Relaxed structures from a DFT study of the asymmetric 82° grain boundary (-1 3 -2)/(-1 0 1) in C54 TiSi2

They can include metastable forms and reference structures, such as a clean host or a free molecule. Learned potentials proposed many of the starting structures, and made any amorphous part.

A form of the boundary (116 Si and 58 Ti atoms), relaxed in r2SCAN:
174
Lattice="8.2465 0 0.0011 0.0123 9.7648 0.0095 -3.9738 -2.0733 30.4285" pbc="T T T"
Ti 1.038 3.661 0.004
Si 3.767 3.675 0.02
Si 1.71 6.117 0.028
Ti 7.221 6.104 0.007
Si 2.427 1.784 1
Ti 5.157 1.794 1.028
Si 4.503 9.104 1.011
Ti 7.236 9.122 1.041
Si 7.897 1.805 1.051
Si 1.718 9.135 1.059
Si 2.43 4.814 2.053
Ti 5.167 4.837 2.086
Si 7.912 4.845 2.112
Si 0.373 7.267 2.085
Ti 3.106 7.274 2.109
Si 5.841 7.297 2.132
Si 6.564 2.946 3.032
Si 0.402 0.471 3.059
Ti 3.121 0.496 3.081
Si 5.834 0.512 3.113
Ti 1.046 2.939 3.116
Si 3.77 2.96 3.108
Si 6.569 6.014 4.146
Ti 1.076 6.009 4.169
Si 3.786 6.021 4.224
Si 4.509 8.432 4.209
Si 1.73 8.471 4.245
Ti 7.243 8.467 4.25
Si 4.5 1.628 5.095
Ti 7.293 1.652 5.064
Si 2.449 4.088 5.141
Ti 5.186 4.098 5.11
Si 1.76 1.646 5.218
Si -0.322 4.134 5.162
Si 0.439 -0.164 6.319
Si 2.441 7.152 6.258
Ti 5.164 7.203 6.348
Ti 3.136 -0.16 6.424
Si 5.79 0.02 6.42
Si -0.331 7.199 6.381
Si 0.355 2.673 7.104
Si 5.968 2.69 7.059
Si 6.587 5.167 7.103
Ti 3.199 2.69 7.191
Si 3.787 5.173 7.226
Ti 1.053 5.228 7.282
Ti 1.082 8.313 8.489
Si 6.515 8.399 8.45
Si 3.941 8.432 8.71
Si 2.493 0.794 8.839
Ti 5.246 1.118 8.938
Si -0.344 0.865 9.014
Si 1.674 3.464 9.041
Ti -0.965 3.686 9.091
Si 4.662 3.676 9.084
Si 2.56 6.172 9.07
Ti 5.205 6.165 9.129
Si -0.467 6.271 9.148
Ti 3.134 2.473 10.904
Si 3.93 0.05 10.969
Ti 1.16 0.122 11.035
Si 6.602 0.077 11.017
Si 0.337 2.497 11.049
Ti 1.08 4.984 10.987
Si 5.978 2.495 11.072
Si 3.862 4.942 11.081
Si 6.516 4.973 11.126
Ti 3.19 7.414 11.089
Si 5.914 7.412 11.127
Si 0.515 7.476 11.102
Ti -0.971 1.375 13.143
Si 1.818 1.365 13.133
Si 4.5 1.362 13.097
Si -0.206 3.818 13.14
Si 2.447 3.781 13.094
Si 1.854 6.235 13.127
Ti -0.926 6.28 13.134
Si -0.236 8.718 13.14
Si 2.458 8.69 13.146
Ti 5.238 8.701 13.131
Ti 5.231 3.795 13.151
Si 4.508 6.244 13.165
Si 0.396 0.21 15.212
Ti 3.174 0.173 15.223
Si 5.964 0.214 15.206
Si -1.665 2.646 15.213
Si 3.896 2.638 15.2
Ti 1.119 2.655 15.214
Ti 3.166 5.036 15.225
Si 5.95 5.045 15.226
Si 0.389 5.054 15.239
Si -1.679 7.478 15.233
Ti 1.111 7.518 15.216
Si 3.889 7.481 15.227
Ti -0.953 -1.01 17.308
Si 1.827 -0.999 17.293
Si 4.521 -1.027 17.299
Si -0.223 1.448 17.274
Ti 5.211 1.411 17.305
Si 2.431 1.457 17.312
Ti -0.946 3.897 17.288
Si 1.838 3.91 17.345
Si 4.491 3.873 17.299
Si -0.215 6.329 17.342
Si 2.467 6.327 17.306
Ti 5.256 6.316 17.296
Si 3.77 0.215 19.337
Si -1.629 0.279 19.312
Si -2.231 2.718 19.313
Ti 1.095 0.277 19.35
Si 0.423 2.749 19.358
Si -1.693 5.197 19.367
Si 3.948 5.195 19.39
Si -2.317 7.615 19.422
Ti 3.125 7.57 19.404
Ti 3.205 2.708 19.452
Ti 1.151 5.218 19.535
Si 0.355 7.642 19.47
Si 4.752 1.421 21.291
Ti -0.92 1.526 21.31
Ti 5.25 4.005 21.348
Si 1.725 1.52 21.369
Si -0.377 4.015 21.355
Si 2.611 4.227 21.398
Si 4.629 6.827 21.425
Ti -0.961 6.574 21.501
Si 1.792 6.898 21.6
Si 0.344 -0.741 21.729
Ti 3.203 -0.622 21.95
Si -2.23 -0.707 21.989
Si 0.498 2.518 23.213
Ti 3.232 2.464 23.157
Ti 1.086 5.001 23.248
Si -2.302 2.524 23.336
Si 3.93 5.019 23.335
Si -1.683 5.001 23.38
Si -1.505 7.672 24.019
Ti 1.149 7.852 24.015
Ti -0.879 0.488 24.092
Si 4.616 0.493 24.058
Si 3.846 7.855 24.12
Si 1.844 0.539 24.181
Si 2.525 6.046 25.221
Ti -0.901 3.593 25.329
Si 1.836 3.603 25.298
Si 4.607 3.558 25.277
Si -0.215 6.064 25.344
Ti -3.008 6.039 25.376
Ti -2.958 -0.776 26.189
Si 2.555 -0.78 26.194
Si -0.224 -0.74 26.23
Si 0.499 1.67 26.215
Si -2.284 1.677 26.293
Ti 3.209 1.682 26.27
Si 0.515 4.732 27.331
Ti 3.239 4.752 27.323
Si -1.549 7.18 27.326
Si -2.279 4.745 27.407
Ti 1.164 7.195 27.358
Si 3.883 7.22 27.38
Si -1.556 0.395 28.307
Ti 1.179 0.418 28.33
Si -3.627 2.846 28.327
Si 3.912 0.425 28.354
Ti -0.881 2.855 28.353
Si 1.855 2.877 28.386
Ti -2.951 -1.43 29.398
Si -0.218 -1.412 29.428
Si 2.567 -1.444 29.38
Si -3.612 5.886 29.388
Ti -0.872 5.898 29.411
Si 1.858 5.907 29.439
Si 2.575 1.575 30.412
Si 0.518 4.016 30.419
